Relaxed structures from a DFT study of gaseous AlH3(thf); name: trihydrido(tetrahydrofuran)aluminium

They can include metastable forms and fragments. An ion may have rearranged or come apart. Learned potentials proposed many of the starting structures.

The neutral form of AlH3(thf) (1 Al, 4 C, 11 H and 1 O atoms, singlet), relaxed in ωB97X-D3(BJ):
17
pbc="F F F"
Al -2.055 -1.405 0.458
H -2.987 -1.175 -0.822
H -1.121 -2.714 0.441
H -2.563 -0.908 1.891
C 1.085 0.974 -1.054
C 1.346 1.1 0.468
C 0.359 0.121 1.109
O -0.671 -0.054 0.109
C 0.008 -0.104 -1.167
H 0.72 1.926 -1.464
H 1.987 0.692 -1.616
H 2.38 0.845 0.74
H 1.155 2.126 0.811
H 0.812 -0.864 1.31
H -0.137 0.485 2.018
H -0.75 0.07 -1.941
H 0.432 -1.115 -1.291

The cation of AlH3(thf) (1 Al, 4 C, 11 H and 1 O atoms, charge +1, doublet), relaxed in ωB97X-D3(BJ):
17
pbc="F F F"
Al -1.749 -1.654 0.37
H -2.898 -0.854 1.291
H -1.883 -2.714 -0.758
H -1.878 -1.787 2.036
C 1.14 0.872 -1.114
C 1.227 1.2 0.381
C -0.108 0.72 0.918
O -0.432 -0.449 0.051
C 0.48 -0.493 -1.131
H 0.517 1.61 -1.644
H 2.124 0.843 -1.602
H 2.055 0.651 0.857
H 1.371 2.271 0.575
H -0.091 0.359 1.955
H -0.92 1.448 0.778
H -0.141 -0.704 -2.011
H 1.184 -1.318 -0.952

The anion of AlH3(thf) (1 Al, 4 C, 11 H and 1 O atoms, charge -1, doublet), relaxed in ωB97X-D3(BJ):
17
pbc="F F F"
Al -0.753 -2.922 0.745
H -1.404 -2.489 -0.696
H 0.881 -2.991 0.629
H -1.192 -1.852 1.907
C 0.839 0.252 -0.919
C 0.958 0.611 0.58
C -0.328 1.404 0.858
O -0.738 1.932 -0.403
C -0.506 0.868 -1.327
H 1.666 0.695 -1.499
H 0.845 -0.837 -1.077
H 1.014 -0.289 1.209
H 1.85 1.229 0.771
H -1.109 0.73 1.256
H -0.196 2.251 1.551
H -0.518 1.295 -2.342
H -1.309 0.113 -1.242

The neutral form of AlH2(thf) (1 Al, 4 C, 10 H and 1 O atoms, doublet), relaxed in ωB97X-D3(BJ):
16
pbc="F F F"
Al 1.22 0.672 -2.321
H 1.314 -0.753 -3.061
H 0.196 1.774 -2.892
C -0.979 0.255 1.283
C 0.161 -0.759 1.42
C 0.47 -1.108 -0.03
O 0.137 0.094 -0.776
C -0.552 1.058 0.064
H -1.934 -0.26 1.089
H -1.106 0.889 2.172
H 1.038 -0.289 1.894
H -0.112 -1.646 2.009
H -0.162 -1.921 -0.418
H 1.525 -1.346 -0.224
H -1.376 1.479 -0.527
H 0.159 1.861 0.318

The cation of AlH2(thf) (1 Al, 4 C, 10 H and 1 O atoms, charge +1, singlet), relaxed in ωB97X-D3(BJ):
16
pbc="F F F"
Al -2.408 0.044 -1.034
H -3.264 1.129 -0.315
H -2.51 -1.022 -2.166
C 1.586 -0.325 -0.087
C 1.042 0.28 1.211
C -0.265 0.914 0.777
O -0.742 0.011 -0.316
C 0.351 -0.919 -0.737
H 2.35 -1.094 0.088
H 2.026 0.453 -0.73
H 0.862 -0.502 1.965
H 1.718 1.027 1.651
H -1.053 0.939 1.541
H -0.137 1.908 0.327
H 0.086 -1.909 -0.342
H 0.357 -0.934 -1.834

The anion of AlH2(thf) (1 Al, 4 C, 10 H and 1 O atoms, charge -1, singlet), relaxed in ωB97X-D3(BJ):
16
pbc="F F F"
Al 0.173 -2.833 -1.382
H 1.025 -1.441 -1.831
H 1.077 -3.066 0.032
C -1.038 0.634 -0.447
C -0.723 -0.215 0.807
C 0.673 0.266 1.221
O 0.775 1.602 0.723
C 0.196 1.541 -0.579
H -1.953 1.23 -0.301
H -1.171 0.009 -1.342
H -0.732 -1.298 0.607
H -1.457 -0.021 1.606
H 0.832 0.3 2.31
H 1.444 -0.376 0.759
H -0.036 2.572 -0.893
H 0.915 1.095 -1.289
